Relaxed surfaces of AlP (P63mc)

Miller indices refer to the conventional cell with roughly a = 3.9 Å, c = 12.7 Å. A slab's termination, or an adsorbate's site, needn't be the most stable one. Unless it was free, the lattice is the bulk crystal's, which may come from another functional.

A (11-20) slab (24 Al and 24 P atoms), relaxed in r2SCAN+rVV10:
48
Lattice="6.6935 0 0 0 12.6523 0 0 0 23.5812" pbc="T T F"
P 6.562 2.41 6.757
P 2.294 5.514 6.826
P 0.132 8.736 6.757
P 4.4 11.841 6.826
Al 6.394 0.196 7.367
Al 1.856 3.342 7.438
Al 0.299 6.522 7.367
Al 4.837 9.668 7.438
Al 5.591 3.114 8.789
Al 3.318 6.253 8.813
Al 1.102 9.44 8.789
Al 3.375 12.579 8.813
P 3.352 2.311 8.91
P 5.561 5.494 8.895
P 3.342 8.637 8.91
P 1.133 11.82 8.895
P 6.681 2.327 10.778
P 2.233 5.494 10.804
Al 6.686 6.278 10.848
P 0.012 8.653 10.778
P 4.46 11.82 10.804
Al 0.007 12.604 10.848
Al 2.234 3.109 10.865
Al 4.46 9.435 10.865
Al 5.58 3.109 12.716
Al 3.34 6.278 12.733
Al 1.113 9.435 12.716
Al 3.354 12.604 12.733
P 3.334 2.327 12.803
P 5.58 5.494 12.777
P 3.359 8.653 12.803
P 1.114 11.82 12.777
P 0.005 2.311 14.671
P 2.214 5.494 14.687
P 6.689 8.637 14.671
P 4.48 11.82 14.687
Al 2.244 3.114 14.793
Al 6.665 6.253 14.768
Al 4.449 9.44 14.793
Al 0.028 12.579 14.768
Al 5.203 3.342 16.144
Al 1.491 9.668 16.144
Al 3.047 0.196 16.215
Al 3.646 6.522 16.215
P 3.215 2.41 16.824
P 5.641 5.514 16.755
P 3.478 8.736 16.824
P 1.053 11.841 16.755

A (21-30) slab (36 Al and 36 P atoms), relaxed in r2SCAN+rVV10:
72
Lattice="10.2245 0 0 0 12.6523 0 0 0 24.8829" pbc="T T F"
P 0.682 11.863 6.807
P 2.833 2.415 7.17
P 3.112 8.741 7.217
Al 1.071 9.744 7.503
Al 2.539 0.201 7.717
P 5.203 5.495 7.698
Al 3.168 6.538 7.852
P 7.241 11.91 8.023
Al 4.652 3.313 8.225
P 9.42 2.391 8.422
Al 9.437 0.04 8.506
P 9.499 8.675 8.611
Al 7.428 9.788 8.71
Al 1.37 3.004 8.949
P 1.487 5.439 9.059
Al 9.646 6.431 9.135
Al 3.668 9.454 9.401
P 3.673 11.829 9.495
Al 5.834 6.234 9.834
Al 5.902 12.59 9.818
P 5.876 2.313 9.944
P 5.838 8.624 9.941
Al 8.142 3.04 10.224
P 8.005 5.441 10.38
P 10.215 11.841 10.675
Al 0.02 9.479 10.823
P 2.194 2.327 11.121
P 2.217 8.638 11.131
Al 2.208 6.26 11.222
Al 2.178 12.608 11.183
Al 4.384 3.09 11.626
P 4.41 5.481 11.594
P 6.571 11.813 11.991
Al 6.559 9.429 12.076
P 8.764 2.312 12.422
Al 8.779 12.592 12.381
Al 8.749 6.266 12.502
P 8.764 8.638 12.461
Al 0.745 3.103 12.807
P 0.732 5.487 12.892
Al 2.919 9.417 13.257
P 2.894 11.807 13.289
Al 5.126 6.282 13.7
Al 5.095 12.586 13.661
P 5.086 2.312 13.752
P 5.109 8.653 13.762
Al 7.283 3.153 14.06
P 7.313 5.515 14.208
P 9.522 11.767 14.503
Al 9.386 9.366 14.659
P 1.465 2.298 14.942
P 1.427 8.639 14.939
Al 1.469 12.56 15.049
Al 1.401 6.264 15.065
P 3.63 5.503 15.388
Al 3.635 3.128 15.482
Al 7.881 0.104 15.748
P 5.816 11.765 15.824
Al 5.933 9.33 15.934
Al 10.1 3.462 16.173
P 8.029 2.349 16.272
Al 8.09 6.366 16.377
P 8.107 8.717 16.461
Al 2.652 9.639 16.658
P 0.062 5.584 16.86
Al 4.136 0.211 17.031
Al 4.764 6.528 17.166
P 2.1 11.822 17.185
Al 6.232 3.418 17.379
P 4.191 2.415 17.666
P 4.47 8.741 17.713
P 6.621 5.536 18.075

A (10-10) slab (16 Al and 16 P atoms), relaxed in r2SCAN+rVV10:
32
Lattice="3.8645 0 0 0 12.6523 0 0 0 26.1914" pbc="T T F"
P 0 11.978 6.738
Al 0 9.906 7.489
Al 1.932 0.089 7.898
P 1.932 2.431 7.889
P 1.932 8.69 8.053
Al 1.932 6.451 8.602
Al 0 2.89 9.076
P 0 5.387 9.228
P 1.932 11.857 10.219
Al 1.932 9.515 10.385
P 0 2.303 11.405
P 0 8.629 11.428
Al 0 12.592 11.371
Al 0 6.254 11.49
Al 1.932 3.071 12.498
P 1.932 5.457 12.573
P 0 11.783 13.618
Al 0 9.397 13.693
Al 1.932 12.58 14.701
P 1.932 2.303 14.763
Al 1.932 6.266 14.821
P 1.932 8.629 14.786
Al 0 3.188 15.806
P 0 5.531 15.973
P 1.932 11.713 16.963
Al 1.932 9.216 17.116
Al 0 0.125 17.589
P 0 2.364 18.139
Al 0 6.415 18.294
P 0 8.757 18.303
Al 1.932 3.58 18.702
P 1.932 5.652 19.453

A (10-16) slab (48 Al and 48 P atoms), relaxed in r2SCAN+rVV10 with the first 32 atoms held:
96
Lattice="7.729 0 0 0 23.7341 0 0 0 23.6615" pbc="T T F"
Al 1.932 18.813 10.528
Al 5.797 18.813 10.528
Al 1.932 0.541 10.826
Al 5.797 0.541 10.826
Al 0 12.408 10.826
Al 3.864 12.408 10.826
P 0 22.912 10.755
P 3.864 22.912 10.755
P 0 4.635 11.045
P 3.864 4.635 11.045
P 1.932 16.502 11.045
P 5.797 16.502 11.045
Al 1.932 6.002 11.123
Al 5.797 6.002 11.123
P 0 10.101 11.349
P 3.864 10.101 11.349
Al 0 15.982 12.312
Al 3.864 15.982 12.312
P 1.932 20.08 12.539
P 5.797 20.08 12.539
Al 1.932 9.576 12.61
Al 5.797 9.576 12.61
Al 0 21.443 12.61
Al 3.864 21.443 12.61
P 1.932 1.803 12.829
P 5.797 1.803 12.829
P 0 13.67 12.829
P 3.864 13.67 12.829
Al 0 3.171 12.907
Al 3.864 3.171 12.907
P 1.932 7.269 13.133
P 5.797 7.269 13.133
P 7.728 4.733 7.026
P 3.865 4.75 7.003
P 3.872 10.215 7.328
P 7.722 10.215 7.328
P 1.973 21.993 7.301
P 5.757 21.99 7.319
Al 1.271 0.394 7.461
Al 6.455 0.391 7.466
P 3.906 15.574 7.602
P 7.698 15.562 7.603
Al 1.93 5.815 7.665
Al 5.798 5.811 7.672
Al 0.663 17.71 7.775
Al 3.222 17.725 7.798
Al 1.933 11.29 7.994
Al 5.797 11.312 8.015
Al 0.009 21.643 8.594
Al 3.857 21.713 8.65
Al 1.939 15.271 8.896
Al 5.801 15.349 8.937
P 1.95 2.05 8.992
P 5.778 2.049 8.992
Al 3.865 3.419 8.954
Al 7.727 3.396 8.981
P 1.931 7.501 9.273
P 5.797 7.502 9.285
Al 0 8.877 9.26
Al 3.864 8.874 9.258
P 3.894 19.39 9.293
P 7.698 19.362 9.28
P 1.933 12.966 9.605
P 5.797 12.993 9.614
Al 1.931 13.332 14.146
Al 5.797 13.201 14.183
P 3.868 17.296 14.312
P 7.727 17.287 14.311
Al 3.807 6.899 14.431
Al 0.072 6.752 14.465
P 1.921 10.999 14.542
Al 1.927 18.649 14.46
Al 5.803 18.656 14.46
P 3.863 22.647 14.591
P 5.792 10.761 14.723
P 0.001 22.823 14.694
Al 2.029 0.348 14.757
Al 5.701 0.344 14.756
P 3.872 4.586 14.852
P 0.003 4.347 15.038
Al 0.127 9.886 15.456
Al 3.721 9.92 15.477
Al 5.664 3.379 15.649
Al 2.075 3.391 15.664
Al 3.872 15.418 15.662
Al 7.723 15.414 15.666
Al 3.865 20.83 16.04
Al 0 20.906 16.033
P 1.934 14.318 16.273
P 5.796 14.287 16.265
P 0.789 7.929 16.468
P 3.072 7.958 16.482
P 1.914 19.732 16.571
P 5.816 19.733 16.574
P 2.723 1.494 16.768
P 5.013 1.491 16.768
